Relaxed point defects in SnHf3O8 (P1)

Each is one defect in a periodic cell, named by the atoms that it adds and removes. Nearby atoms may have rearranged, and its site needn't be the most stable one. Unless it was free, the lattice is the bulk crystal's, which may come from another functional.

O in place of one Sn atom (Hf21O57Sn6, charge -4), loosely relaxed in r2SCAN:
84
Lattice="5.9583 -5.1456 -5.2393 10.1954 4.9527 0.1255 3.6232 -0.1003 10.7598" pbc="T T T"
O 8.144 -3.542 -4.61
Hf 9.713 -2.545 -4.13
O 5.649 -4.102 -3.673
Sn 12.049 -0.051 -3.481
O 8.592 -1.113 -3.198
O 13.654 -1.194 -3.091
O 5.046 -3.723 -2.405
O 5.868 -1.364 -2.372
O 10.905 -1.497 -2.285
O 7.749 -4.109 -1.774
O 12.701 0.703 -1.668
Hf 4.262 -0.272 -1.481
Hf 9.373 -0.334 -1.376
Hf 14.466 -0.442 -1.231
Hf 6.536 -2.861 -0.981
Hf 11.662 -2.943 -0.973
Hf 11.544 2.222 -0.929
O 3.051 -1.644 -0.628
O 8.134 -1.627 -0.493
O 13.227 -1.773 -0.391
O 4.817 1.38 -0.353
O 9.994 -3.793 -0.252
O 9.906 1.214 -0.182
O 15.127 1.083 0.06
O 10.388 3.696 0.097
O 10.549 -1.314 0.347
O 5.37 -1.184 0.272
O 15.641 -1.415 0.492
O 7.234 1.49 0.811
O 7.315 -3.624 0.879
O 12.344 1.353 0.867
Hf 9.059 -2.571 1.244
Hf 9.034 2.695 1.242
Hf 14.029 2.519 1.331
Sn 6.226 -0.009 1.748
Sn 11.318 -0.093 1.824
Sn 16.407 -0.116 1.901
O 7.861 -1.161 2.132
O 2.641 -1.294 2.181
O 12.955 -1.238 2.223
O 9.783 -4.124 2.414
O 4.599 1.132 2.401
O 9.73 1.047 2.497
O 14.807 1.018 2.666
O 5.105 -1.414 2.909
O 10.191 -1.544 3.001
O 15.273 -1.581 3.122
O 9.88 3.493 3.1
O 6.974 0.835 3.499
O 12.068 0.781 3.58
Hf 3.265 -0.217 3.7
O 17.141 0.69 3.674
Hf 8.662 -0.351 3.93
Hf 13.763 -0.367 4.034
Hf 5.75 -2.807 4.306
Hf 10.844 2.21 4.331
Hf 11.019 -2.968 4.468
O 9.173 -3.675 4.841
O 7.362 -1.636 4.799
O 12.517 -1.64 4.878
O 12.385 3.415 4.941
O 9.172 1.266 5.093
O 14.262 1.238 5.201
O 4.638 -1.256 5.582
O 9.774 -1.268 5.672
O 14.884 -1.314 5.773
O 6.463 1.39 6.114
O 11.583 1.37 6.208
O 16.676 1.326 6.295
Hf 8.268 -2.605 6.498
Hf 8.168 2.504 6.576
Hf 13.298 2.505 6.632
Sn 5.456 -0.087 7.051
Sn 10.577 -0.098 7.171
O 7.1 -1.193 7.489
O 12.062 3.817 7.588
O 8.95 1.034 7.827
O 14.038 0.988 7.938
O 14.481 3.467 8.326
O 6.214 0.803 8.796
O 11.329 0.791 8.927
Hf 12.952 4.662 9.338
Hf 10.139 2.19 9.747
O 11.615 3.434 10.274

O in place of one Sn atom (Hf21O57Sn6, charge -6), loosely relaxed in r2SCAN:
84
Lattice="5.9583 -5.1456 -5.2393 10.1954 4.9527 0.1255 3.6232 -0.1003 10.7598" pbc="T T T"
O 8.115 -3.539 -4.567
Hf 9.701 -2.532 -4.089
O 14.308 -0.099 -3.714
Sn 12.16 -0.167 -3.485
O 8.55 -1.091 -3.226
O 13.167 -1.913 -2.746
O 5.275 -3.421 -2.471
O 10.774 -1.46 -2.269
O 6.033 -1.082 -2.109
O 7.867 -4.039 -1.75
O 12.738 0.731 -1.723
Hf 4.285 -0.281 -1.467
Hf 14.555 -0.238 -1.529
Hf 9.336 -0.264 -1.406
Hf 11.913 -2.76 -1.066
Hf 6.586 -2.803 -0.997
Hf 11.513 2.229 -0.95
O 3.058 -1.669 -0.651
O 8.189 -1.579 -0.457
O 4.778 1.387 -0.357
O 10.153 -3.692 -0.297
O 13.4 -1.581 -0.314
O 9.902 1.243 -0.163
O 15.246 0.987 0.048
O 10.374 3.683 0.065
O 5.353 -1.229 0.334
O 10.629 -1.252 0.365
O 7.263 1.348 0.675
O 12.346 1.384 0.849
O 7.408 -3.61 0.882
Hf 9.158 -2.548 1.206
Hf 14.014 2.528 1.33
Hf 8.884 2.754 1.254
Sn 6.27 -0.031 1.765
Sn 11.296 -0.027 1.834
Sn 16.452 -0.083 1.858
O 7.911 -1.186 2.148
O 2.733 -1.209 2.172
O 12.944 -1.188 2.255
O 4.659 1.144 2.338
O 9.827 -4.084 2.473
O 9.689 1.075 2.516
O 14.841 1.041 2.638
O 5.135 -1.382 2.942
O 9.896 3.523 3.04
O 10.215 -1.535 3.053
O 15.27 -1.528 3.126
O 6.98 0.741 3.564
O 12.061 0.827 3.562
O 17.154 0.671 3.708
Hf 3.379 -0.148 3.756
Hf 8.661 -0.408 3.993
Hf 13.738 -0.353 4.031
Hf 5.732 -2.803 4.266
Hf 10.832 2.259 4.347
Hf 10.996 -2.982 4.503
O 7.382 -1.74 4.791
O 12.509 -1.656 4.877
O 12.426 3.437 4.899
O 9.206 -3.808 5.03
O 9.219 1.217 5.137
O 14.194 1.291 5.114
O 4.614 -1.152 5.561
O 9.738 -1.369 5.745
O 14.869 -1.311 5.771
O 9.863 3.636 5.786
O 6.551 1.471 6.109
O 11.635 1.357 6.166
O 16.354 1.52 6.335
Hf 8.104 -2.947 6.544
Hf 13.333 2.492 6.617
Hf 8.225 2.622 6.587
Sn 5.539 -0.043 7.022
Sn 10.539 -0.075 7.122
O 7.209 -1.202 7.452
O 12.112 3.835 7.57
O 14.08 0.995 7.934
O 8.976 1.122 7.854
O 14.533 3.491 8.305
O 6.222 0.804 8.8
O 11.408 0.91 8.805
Hf 12.958 4.613 9.345
Hf 10.094 2.132 9.67
O 11.575 3.366 10.225

O in place of one Sn atom (Hf21O57Sn6, charge -1, atomic moments summing to 0.9 μB), loosely relaxed in r2SCAN:
84
Lattice="5.9583 -5.1456 -5.2393 10.1954 4.9527 0.1255 3.6232 -0.1003 10.7598" pbc="T T T"
O 8.109 -3.8 -4.4
Hf 9.895 -2.442 -4.031
Sn 12.049 0.015 -3.468
O 8.539 -1.2 -3.206
O 13.649 -1.165 -3.148
O 5.178 -3.776 -2.656
O 5.82 -1.353 -2.398
O 10.896 -1.474 -2.307
O 7.789 -4.143 -1.71
O 12.717 0.737 -1.654
Hf 14.533 -0.363 -1.384
Hf 9.34 -0.332 -1.368
Hf 6.505 -2.864 -1.068
Hf 11.698 -2.877 -0.901
Hf 11.52 2.237 -0.947
O 3.044 -1.656 -0.658
O 8.121 -1.659 -0.507
O 13.286 -1.731 -0.428
O 4.77 1.365 -0.255
O 9.918 1.178 -0.158
O 10.01 -3.791 -0.139
O 15.058 1.163 -0.009
O 10.342 3.653 0.099
O 5.375 -1.188 0.25
O 10.52 -1.311 0.366
O 15.672 -1.37 0.456
O 7.185 1.48 0.814
O 7.254 -3.628 0.868
O 12.291 1.515 0.988
O 1.762 0.079 1.191
Hf 14.106 2.436 1.229
Hf 8.974 2.634 1.236
Hf 8.952 -2.534 1.254
Sn 6.153 0.009 1.748
O 2.798 -0.629 1.78
Sn 11.273 -0.048 1.805
Sn 16.422 -0.142 1.942
O 7.744 -1.169 2.162
O 12.886 -1.225 2.239
O 9.662 1.026 2.531
O 4.61 1.207 2.507
O 9.774 -4.019 2.571
O 14.793 0.982 2.64
O 4.847 -1.443 2.87
O 10.092 -1.527 3.01
O 9.923 3.467 3.018
O 15.229 -1.577 3.13
O 6.906 0.828 3.539
O 11.992 0.71 3.63
O 17.165 0.702 3.705
Hf 3.384 -0.122 3.892
Hf 8.567 -0.327 3.966
Hf 13.678 -0.414 4.052
Hf 10.823 -2.893 4.322
Hf 5.742 -2.818 4.307
Hf 10.78 2.186 4.348
O 7.345 -1.671 4.803
O 12.442 3.325 4.751
O 12.487 -1.856 4.954
O 9.245 -3.83 5.165
O 9.138 1.24 5.163
O 14.269 1.198 5.196
O 4.607 -1.198 5.584
O 9.777 -1.332 5.683
O 14.871 -1.308 5.805
O 11.57 1.381 6.223
O 6.451 1.452 6.181
O 16.667 1.366 6.316
Hf 8.262 -2.602 6.639
Hf 13.29 2.482 6.6
Hf 8.173 2.566 6.58
Sn 5.424 -0.039 7.093
Sn 10.549 -0.093 7.158
O 7.095 -1.128 7.468
O 12.105 3.85 7.529
O 14.01 0.999 7.938
O 8.946 1.074 7.893
O 14.476 3.488 8.328
O 11.31 0.747 8.927
O 6.126 0.795 8.926
Hf 7.86 -0.34 9.285
Hf 12.929 4.638 9.367
Hf 10.098 2.142 9.72
O 11.599 3.365 10.207

O in place of one Sn atom (Hf21O57Sn6, charge -3, atomic moments summing to 0.9 μB), loosely relaxed in r2SCAN:
84
Lattice="5.9583 -5.1456 -5.2393 10.1954 4.9527 0.1255 3.6232 -0.1003 10.7598" pbc="T T T"
O 7.988 -3.333 -4.448
Hf 9.692 -2.497 -4.1
Sn 12.017 -0.033 -3.486
O 13.637 -1.178 -3.154
O 8.601 -1.008 -3.232
O 5.153 -3.774 -2.654
O 5.836 -1.355 -2.393
O 10.879 -1.478 -2.281
O 7.775 -4.204 -1.675
O 12.701 0.708 -1.67
Hf 4.23 -0.26 -1.466
Hf 14.523 -0.366 -1.387
Hf 9.331 -0.325 -1.374
Hf 6.521 -2.892 -1.082
Hf 11.681 -2.876 -0.93
Hf 11.523 2.219 -0.944
O 3.081 -1.715 -0.682
O 8.131 -1.673 -0.531
O 13.28 -1.738 -0.445
O 4.747 1.356 -0.281
O 10.013 -3.783 -0.163
O 9.913 1.17 -0.149
O 15.102 1.121 -0.012
O 10.292 3.631 0.076
O 5.383 -1.198 0.261
O 15.675 -1.372 0.446
O 10.527 -1.318 0.378
O 7.178 1.478 0.821
O 7.264 -3.602 0.881
O 12.308 1.461 0.94
Hf 14.116 2.427 1.248
Hf 8.959 2.627 1.227
Hf 8.993 -2.541 1.274
O 1.744 -0.38 1.251
Sn 11.275 -0.065 1.827
Sn 6.154 0.003 1.764
O 2.8 -0.956 1.949
Sn 16.43 -0.131 1.911
O 7.788 -1.15 2.147
O 12.946 -1.166 2.18
O 9.74 -4.059 2.538
O 9.671 1.024 2.523
O 4.567 1.166 2.461
O 14.816 1.002 2.632
O 4.966 -1.448 2.915
O 10.135 -1.535 3.049
O 9.89 3.453 3.033
O 15.258 -1.566 3.098
O 6.912 0.831 3.537
O 12.034 0.786 3.595
O 17.149 0.695 3.697
Hf 3.39 -0.153 3.87
Hf 13.733 -0.359 4.02
Hf 8.608 -0.345 3.963
Hf 5.775 -2.811 4.334
Hf 10.793 2.207 4.347
Hf 10.924 -2.941 4.522
O 7.351 -1.656 4.81
O 12.529 -1.697 4.818
O 12.443 3.339 4.812
O 9.159 -3.81 5.139
O 9.144 1.259 5.14
O 14.276 1.234 5.206
O 4.612 -1.188 5.594
O 9.74 -1.27 5.699
O 14.855 -1.309 5.769
O 11.556 1.416 6.229
O 6.444 1.464 6.179
O 16.662 1.358 6.339
Hf 8.28 -2.609 6.642
Hf 13.297 2.499 6.618
Hf 8.171 2.571 6.561
Sn 5.425 -0.024 7.102
Sn 10.535 -0.055 7.175
O 7.094 -1.131 7.462
O 12.101 3.856 7.538
O 8.917 1.083 7.88
O 14.029 1.026 7.958
O 14.486 3.496 8.337
O 6.136 0.776 8.915
O 11.281 0.785 8.958
Hf 12.923 4.65 9.369
Hf 10.059 2.176 9.745
O 11.564 3.39 10.216

O in place of one Sn atom (Hf21O57Sn6, charge -5, atomic moments summing to 0.9 μB), loosely relaxed in r2SCAN:
84
Lattice="5.9583 -5.1456 -5.2393 10.1954 4.9527 0.1255 3.6232 -0.1003 10.7598" pbc="T T T"
O 8.11 -3.535 -4.56
Hf 9.691 -2.528 -4.091
O 14.523 -0.156 -3.589
Sn 12.073 -0.12 -3.473
O 8.548 -1.088 -3.211
O 13.238 -1.753 -2.889
O 5.303 -3.493 -2.565
O 10.789 -1.455 -2.253
O 5.981 -1.146 -2.163
O 7.862 -4.058 -1.757
O 12.772 0.743 -1.754
Hf 4.281 -0.256 -1.458
Hf 14.553 -0.299 -1.459
Hf 9.325 -0.275 -1.383
Hf 6.58 -2.819 -1.018
Hf 11.813 -2.815 -1.029
Hf 11.542 2.229 -0.954
O 3.059 -1.652 -0.651
O 8.166 -1.593 -0.458
O 13.348 -1.64 -0.362
O 10.12 -3.727 -0.261
O 4.788 1.405 -0.345
O 9.917 1.245 -0.176
O 15.202 1.054 0.005
O 10.407 3.681 0.056
O 5.35 -1.193 0.32
O 10.593 -1.271 0.371
O 7.276 1.366 0.693
O 12.358 1.365 0.836
O 7.374 -3.616 0.87
Hf 9.117 -2.551 1.233
Hf 8.972 2.729 1.245
Hf 14.031 2.522 1.315
Sn 6.263 -0.014 1.755
Sn 11.311 -0.049 1.828
Sn 16.452 -0.098 1.88
O 2.718 -1.243 2.18
O 7.891 -1.181 2.152
O 12.953 -1.201 2.24
O 4.658 1.166 2.374
O 9.801 -4.092 2.481
O 9.708 1.046 2.505
O 14.842 1.036 2.634
O 5.136 -1.382 2.929
O 10.203 -1.543 3.056
O 15.281 -1.534 3.124
O 9.909 3.468 3.074
O 6.999 0.81 3.525
O 12.075 0.812 3.562
Hf 3.356 -0.18 3.741
O 17.172 0.69 3.688
Hf 8.661 -0.381 3.972
Hf 13.747 -0.361 4.031
Hf 5.741 -2.803 4.264
Hf 10.852 2.231 4.354
Hf 10.989 -2.978 4.508
O 7.363 -1.689 4.784
O 12.501 -1.653 4.877
O 12.42 3.434 4.922
O 9.188 -3.796 5.046
O 9.218 1.229 5.136
O 14.22 1.279 5.134
O 4.632 -1.184 5.566
O 9.727 -1.349 5.744
O 9.804 3.701 5.747
O 14.856 -1.3 5.773
O 6.523 1.458 6.11
O 11.626 1.36 6.186
O 16.471 1.425 6.302
Hf 8.15 -2.798 6.535
Hf 13.329 2.502 6.618
Hf 8.214 2.6 6.569
Sn 5.511 -0.041 7.032
Sn 10.536 -0.069 7.142
O 7.181 -1.182 7.456
O 12.097 3.817 7.588
O 14.073 0.997 7.932
O 8.96 1.113 7.852
O 14.527 3.484 8.298
O 6.206 0.806 8.812
O 11.383 0.894 8.839
Hf 12.968 4.624 9.343
Hf 10.115 2.163 9.708
O 11.586 3.419 10.274

Hf in place of one O atom (Hf22O55Sn7, charge +2), loosely relaxed in r2SCAN:
84
Lattice="5.9583 -5.1456 -5.2393 10.1954 4.9527 0.1255 3.6232 -0.1003 10.7598" pbc="T T T"
Hf 9.908 -2.464 -4.174
Hf 7.002 -2.957 -3.469
Sn 12.018 -0.076 -3.485
O 8.417 -1.357 -3.189
O 13.609 -1.222 -3.113
O 5.139 -3.767 -2.923
O 10.853 -1.501 -2.341
O 5.923 -1.392 -2.234
O 7.755 -3.886 -1.826
O 12.797 0.812 -1.788
Hf 4.286 -0.232 -1.469
Hf 9.315 -0.337 -1.388
Hf 14.535 -0.346 -1.389
Hf 11.504 2.127 -1.02
Hf 11.688 -2.826 -0.88
Hf 6.508 -2.707 -0.648
O 13.287 -1.677 -0.425
O 2.859 -1.43 -0.444
O 8.107 -1.521 -0.339
O 4.797 1.387 -0.336
O 9.976 -3.734 -0.186
O 9.883 1.203 -0.234
O 15.012 1.221 -0.084
O 10.369 3.622 0.165
O 5.288 -1.201 0.345
O 10.551 -1.291 0.367
O 15.661 -1.323 0.434
O 12.32 1.387 0.815
O 7.161 1.468 0.781
O 7.337 -3.669 0.93
Sn 1.657 -0.269 0.926
Hf 9.043 -2.484 1.325
Hf 8.894 2.579 1.265
Hf 14.04 2.389 1.381
Sn 6.145 0.028 1.781
Sn 11.288 -0.032 1.809
Sn 16.483 -0.213 1.95
O 7.735 -1.167 2.191
O 12.892 -1.221 2.237
O 4.456 1.101 2.352
O 12.787 3.576 2.443
O 9.637 1.028 2.478
O 9.792 -4.002 2.587
O 14.899 0.999 2.623
O 10.094 -1.453 3.05
O 4.982 -1.372 2.962
O 9.931 3.517 2.996
O 15.259 -1.58 3.083
O 12.051 0.831 3.536
O 6.902 0.912 3.504
O 17.226 0.714 3.704
Hf 8.559 -0.256 3.921
Hf 3.409 -0.184 3.899
Hf 13.717 -0.351 4.005
Hf 5.711 -2.823 4.216
Hf 10.982 -2.834 4.293
Hf 10.868 2.281 4.333
O 7.329 -1.636 4.782
O 12.54 -1.698 4.884
O 12.362 3.519 4.985
O 14.205 1.309 5.104
O 9.401 -3.811 5.242
O 9.236 1.238 5.156
O 4.615 -1.156 5.593
O 14.902 -1.267 5.71
O 9.794 -1.435 5.876
O 16.511 1.306 6.22
O 6.467 1.447 6.158
O 11.635 1.388 6.175
Hf 7.905 -2.595 6.492
Hf 13.327 2.509 6.623
Hf 8.174 2.599 6.558
Sn 5.417 -0.003 7.104
Sn 10.519 0.036 7.109
O 7.033 -1.184 7.571
O 12.107 3.788 7.637
O 8.902 1.045 7.864
O 14.024 0.959 7.922
O 14.483 3.5 8.368
O 6.188 0.811 8.908
O 11.327 0.77 8.865
Hf 12.929 4.675 9.364
Hf 10.146 2.186 9.69
O 11.646 3.381 10.248

Hf in place of one O atom (Hf22O55Sn7, charge +4), loosely relaxed in r2SCAN:
84
Lattice="5.9583 -5.1456 -5.2393 10.1954 4.9527 0.1255 3.6232 -0.1003 10.7598" pbc="T T T"
Hf 10.018 -2.446 -4.096
Sn 12.042 -0.048 -3.456
Hf 6.904 -2.917 -3.449
O 8.421 -1.422 -3.19
O 13.623 -1.199 -3.087
O 5.188 -3.769 -2.995
O 10.872 -1.494 -2.336
O 5.947 -1.435 -2.234
O 7.661 -3.881 -1.879
O 12.823 0.847 -1.78
Hf 9.327 -0.316 -1.368
Hf 14.517 -0.363 -1.338
Hf 11.513 2.139 -1.019
Hf 11.674 -2.829 -0.852
Hf 6.511 -2.707 -0.573
O 2.914 -1.456 -0.506
O 13.267 -1.658 -0.365
O 8.111 -1.518 -0.348
O 4.817 1.38 -0.309
O 9.945 -3.729 -0.212
O 9.887 1.246 -0.218
O 15.001 1.23 -0.076
O 10.453 3.733 0.211
O 5.295 -1.2 0.337
O 10.547 -1.273 0.355
O 15.643 -1.345 0.474
Sn 1.859 -0.152 0.706
O 12.325 1.391 0.831
O 7.174 1.506 0.805
O 7.342 -3.7 0.941
Hf 9.028 -2.47 1.297
Hf 8.939 2.632 1.294
Hf 14.031 2.381 1.399
Sn 6.139 0.04 1.763
Sn 11.286 -0.022 1.802
Sn 16.466 -0.234 1.98
O 2.574 -1.248 2.207
O 7.708 -1.159 2.17
O 12.778 -1.346 2.357
O 4.46 1.104 2.37
O 9.647 1.055 2.502
O 9.828 -3.974 2.555
O 14.851 0.954 2.645
O 4.936 -1.4 2.942
O 10.043 -1.431 2.989
O 9.916 3.527 3.04
O 15.22 -1.595 3.126
O 6.884 0.931 3.495
O 12.039 0.789 3.557
O 17.23 0.717 3.702
Hf 3.381 -0.184 3.878
Hf 8.513 -0.211 3.894
Hf 10.929 -2.807 4.112
Hf 13.664 -0.413 4.057
Hf 5.67 -2.842 4.198
Hf 10.841 2.263 4.339
O 7.32 -1.634 4.748
O 12.365 3.491 4.942
O 12.484 -1.874 5.023
O 14.198 1.254 5.119
O 9.478 -3.761 5.194
O 9.224 1.216 5.192
O 4.612 -1.175 5.575
O 14.917 -1.281 5.756
O 9.833 -1.455 5.885
O 16.501 1.298 6.199
O 6.457 1.426 6.157
O 11.655 1.387 6.163
Hf 7.855 -2.572 6.427
Hf 13.33 2.505 6.614
Hf 8.154 2.584 6.594
Sn 5.423 -0.038 7.087
Sn 10.539 0.057 7.082
O 7.065 -1.176 7.544
O 12.107 3.775 7.643
O 8.915 1.022 7.875
O 14.033 0.965 7.942
O 14.486 3.508 8.369
O 6.175 0.781 8.923
O 11.33 0.752 8.861
Hf 7.966 -0.325 9.256
Hf 12.934 4.679 9.351
Hf 10.188 2.184 9.715
O 11.695 3.39 10.266

Hf in place of one O atom (Hf22O55Sn7, charge +6), loosely relaxed in r2SCAN:
84
Lattice="5.9583 -5.1456 -5.2393 10.1954 4.9527 0.1255 3.6232 -0.1003 10.7598" pbc="T T T"
O 8.223 -3.734 -4.662
Hf 9.788 -2.496 -4.168
Sn 12.092 -0.057 -3.577
O 8.602 -1.218 -3.17
O 13.669 -1.202 -3.08
O 5.464 -3.783 -2.888
O 10.981 -1.482 -2.404
O 5.858 -1.018 -2.195
O 7.764 -4.204 -1.893
O 12.804 0.882 -1.841
Hf 9.585 -0.31 -1.5
Hf 14.458 -0.29 -1.37
Hf 6.515 -2.924 -1.128
Hf 11.541 2.212 -0.978
Hf 11.585 -2.845 -0.918
O 8.057 -1.503 -0.595
O 2.908 -1.573 -0.52
O 13.172 -1.588 -0.458
Hf 6.762 0.017 -0.438
O 9.912 -3.755 -0.2
O 9.839 1.28 -0.23
O 15.02 1.332 -0.203
O 10.456 -1.263 0.285
O 15.574 -1.253 0.324
O 10.481 3.802 0.305
O 5.295 -1.061 0.424
O 7.273 -3.619 0.712
O 12.277 1.369 0.831
O 7.188 1.426 0.854
Hf 8.976 -2.535 1.268
Hf 13.946 2.447 1.339
Hf 8.973 2.638 1.305
Sn 1.09 0.078 1.595
Sn 16.441 -0.121 1.806
Sn 11.171 -0.001 1.813
O 7.755 -1.101 2.106
O 12.74 -1.174 2.237
O 2.611 -1.142 2.156
Sn 6.06 -0.065 2.216
O 9.702 -4.029 2.502
O 4.528 1.191 2.471
O 14.827 0.983 2.573
O 9.609 1.118 2.647
O 15.07 -1.613 2.882
O 4.895 -1.474 3.049
O 10.073 -1.486 3.006
O 10.058 3.657 2.961
O 12.009 0.901 3.541
O 17.186 0.681 3.582
O 6.964 0.915 3.685
Hf 3.355 -0.27 3.947
Hf 8.622 -0.301 4.024
Hf 13.601 -0.297 3.96
Hf 18.907 -0.417 4.088
Hf 5.748 -2.91 4.285
Hf 10.918 -2.858 4.354
Hf 10.781 2.258 4.417
O 7.349 -1.679 4.754
O 12.481 -1.677 4.937
O 12.302 3.461 5.034
O 9.295 -3.822 5.147
O 14.25 1.229 5.193
O 9.194 1.213 5.43
O 14.948 -1.359 5.643
O 4.562 -1.204 5.614
O 9.753 -1.364 5.686
O 11.664 1.313 6.14
O 6.388 1.519 6.138
O 16.719 1.266 6.202
Hf 7.977 2.761 6.417
Hf 8.152 -2.592 6.481
Hf 13.284 2.49 6.665
Sn 10.701 -0.169 6.981
Sn 5.373 0.003 7.007
O 7.083 -1.119 7.457
O 11.818 3.592 7.776
O 14.062 0.96 7.92
O 14.404 3.519 8.37
O 6.15 0.919 8.718
O 11.236 0.91 8.792
Hf 7.56 -0.353 9.288
Hf 10.262 2.712 9.491
O 8.755 1.244 9.91
O 11.741 3.533 10.415

Hf in place of one O atom (Hf22O55Sn7, charge -2), loosely relaxed in r2SCAN:
84
Lattice="5.9583 -5.1456 -5.2393 10.1954 4.9527 0.1255 3.6232 -0.1003 10.7598" pbc="T T T"
Hf 9.924 -2.528 -4.08
Hf 7.057 -2.868 -3.638
Sn 12.034 -0.049 -3.493
O 13.64 -1.2 -3.139
O 8.559 -1.455 -3.05
O 5.258 -3.844 -2.72
O 5.67 -1.466 -2.309
O 10.951 -1.464 -2.317
O 7.82 -4.016 -1.827
O 12.799 0.815 -1.767
Hf 9.28 -0.369 -1.393
Hf 14.549 -0.343 -1.398
Hf 11.503 2.13 -1
Hf 11.71 -2.866 -0.921
Hf 6.447 -2.828 -0.913
O 2.857 -1.45 -0.451
O 13.276 -1.696 -0.438
O 8.039 -1.569 -0.395
O 10.006 -3.748 -0.167
O 9.905 1.189 -0.213
O 4.827 1.31 -0.216
O 14.997 1.166 -0.021
O 10.387 3.602 0.189
O 10.515 -1.291 0.319
O 5.314 -1.227 0.337
O 15.659 -1.323 0.436
O 12.328 1.388 0.843
O 7.184 1.46 0.822
O 7.3 -3.667 0.862
Sn 1.69 -0.158 0.902
Hf 8.993 -2.509 1.25
Hf 8.917 2.567 1.272
Hf 14.09 2.416 1.371
Sn 6.19 -0.018 1.788
Sn 11.28 -0.044 1.787
Sn 16.463 -0.154 1.934
O 7.753 -1.22 2.225
O 12.929 -1.175 2.218
O 12.817 3.618 2.382
O 9.635 1.005 2.473
O 4.605 1.139 2.474
O 9.743 -3.998 2.572
O 14.856 1.013 2.662
O 10.141 -1.463 2.917
O 5 -1.397 2.951
O 9.924 3.48 3.001
O 15.301 -1.519 3.096
O 6.953 0.865 3.537
O 12.025 0.804 3.579
O 17.202 0.742 3.695
Hf 3.395 -0.141 3.861
Hf 8.622 -0.354 3.973
Hf 13.716 -0.368 4.036
Hf 18.855 -0.482 4.152
Hf 5.733 -2.811 4.288
Hf 10.905 -2.848 4.271
Hf 10.888 2.299 4.355
O 7.226 -1.581 4.843
O 12.534 -1.748 4.865
O 12.383 3.579 4.934
O 9.213 1.275 5.133
O 14.216 1.293 5.157
O 9.281 -3.928 5.254
O 9.622 -1.571 5.454
O 4.611 -1.137 5.601
O 14.888 -1.266 5.717
O 6.451 1.482 6.183
O 11.665 1.661 6.177
O 16.59 1.304 6.258
Hf 8.047 -2.528 6.565
Hf 8.176 2.602 6.568
Hf 13.348 2.578 6.634
Sn 10.545 0.129 7.001
Sn 5.39 0.02 7.104
O 6.972 -1.141 7.545
O 12.124 3.882 7.604
O 14.029 0.986 7.929
O 8.767 1.201 8.022
O 14.459 3.51 8.402
O 6.113 0.766 8.938
O 11.339 0.815 8.958
Hf 7.887 -0.323 9.269
Hf 10.09 2.161 9.708
O 11.628 3.362 10.244

Hf in place of one O atom (Hf22O55Sn7, charge -4), loosely relaxed in r2SCAN:
84
Lattice="5.9583 -5.1456 -5.2393 10.1954 4.9527 0.1255 3.6232 -0.1003 10.7598" pbc="T T T"
O 8.09 -3.135 -4.542
Sn 12.072 -0.141 -3.504
O 13.917 -1.023 -3.256
Hf 9.594 -3.694 -3.084
O 5.331 -3.803 -2.638
O 5.97 -1.376 -2.377
O 10.518 -2.177 -2.115
O 7.973 -4.041 -1.788
O 7.648 0.781 -1.727
O 12.723 0.649 -1.579
Hf 9.336 -0.371 -1.372
Hf 14.546 -0.347 -1.357
Hf 4.207 -0.24 -1.36
Hf 6.521 -2.817 -1.009
Hf 11.502 2.161 -0.956
Hf 11.736 -2.935 -0.576
O 13.395 -1.836 -0.64
O 2.998 -1.667 -0.629
O 8.126 -1.649 -0.472
O 9.993 -3.964 -0.026
O 9.982 1.021 0.021
O 15.079 1.178 -0.032
O 4.662 1.465 -0.042
O 10.299 3.553 0.09
O 5.397 -1.25 0.199
O 15.723 -1.291 0.256
O 10.538 -1.368 0.367
O 7.293 -3.606 0.846
O 7.189 1.535 0.843
O 12.231 1.668 1.035
Hf 8.901 2.542 1.209
Hf 8.992 -2.535 1.325
Hf 14.096 2.53 1.269
Sn 0.996 0.02 1.47
O 13.091 -0.799 1.793
Sn 16.501 -0.146 1.829
Sn 11.212 0.032 1.757
Sn 6.093 0.06 1.907
O 3.148 -0.714 1.962
O 7.76 -1.1 2.169
O 9.57 1.064 2.64
O 14.92 1.05 2.576
O 15.37 -1.61 2.744
O 9.592 -3.884 2.772
O 10.13 -1.451 2.964
O 10.048 3.49 2.974
O 5.074 -1.605 3.1
O 11.99 0.806 3.549
Hf 13.787 -0.268 3.661
O 17.133 0.566 3.719
O 6.884 0.736 3.867
Hf 8.574 -0.379 4.012
Hf 3.553 -0.494 4.078
O 12.442 -1.71 4.234
Hf 10.832 -2.959 4.336
Hf 10.731 2.152 4.351
Hf 15.955 1.981 4.558
O 7.411 -1.804 4.835
O 12.311 3.291 4.78
O 14.974 -1.321 5.014
O 14.147 1.037 5.234
O 9.228 -3.964 5.287
O 9.133 1.197 5.279
O 4.506 -1.582 5.549
O 9.761 -1.296 5.674
Hf 13.31 -1.824 6.022
O 11.473 1.43 6.276
O 16.69 1.378 6.449
O 6.44 1.926 6.526
Hf 8.251 2.658 6.51
Hf 8.294 -2.6 6.647
Hf 13.287 2.351 6.712
Sn 5.536 -0.101 7.057
Sn 10.456 -0.023 7.222
O 12.203 3.911 7.415
O 12.258 -0.961 7.46
O 7.298 -1.205 7.629
O 8.877 1.103 8.049
O 13.903 1.091 8.234
O 14.442 3.456 8.397
O 6.092 0.684 9.101
Hf 12.93 4.605 9.307
Hf 10.023 2.13 9.748
O 11.644 3.244 10.092
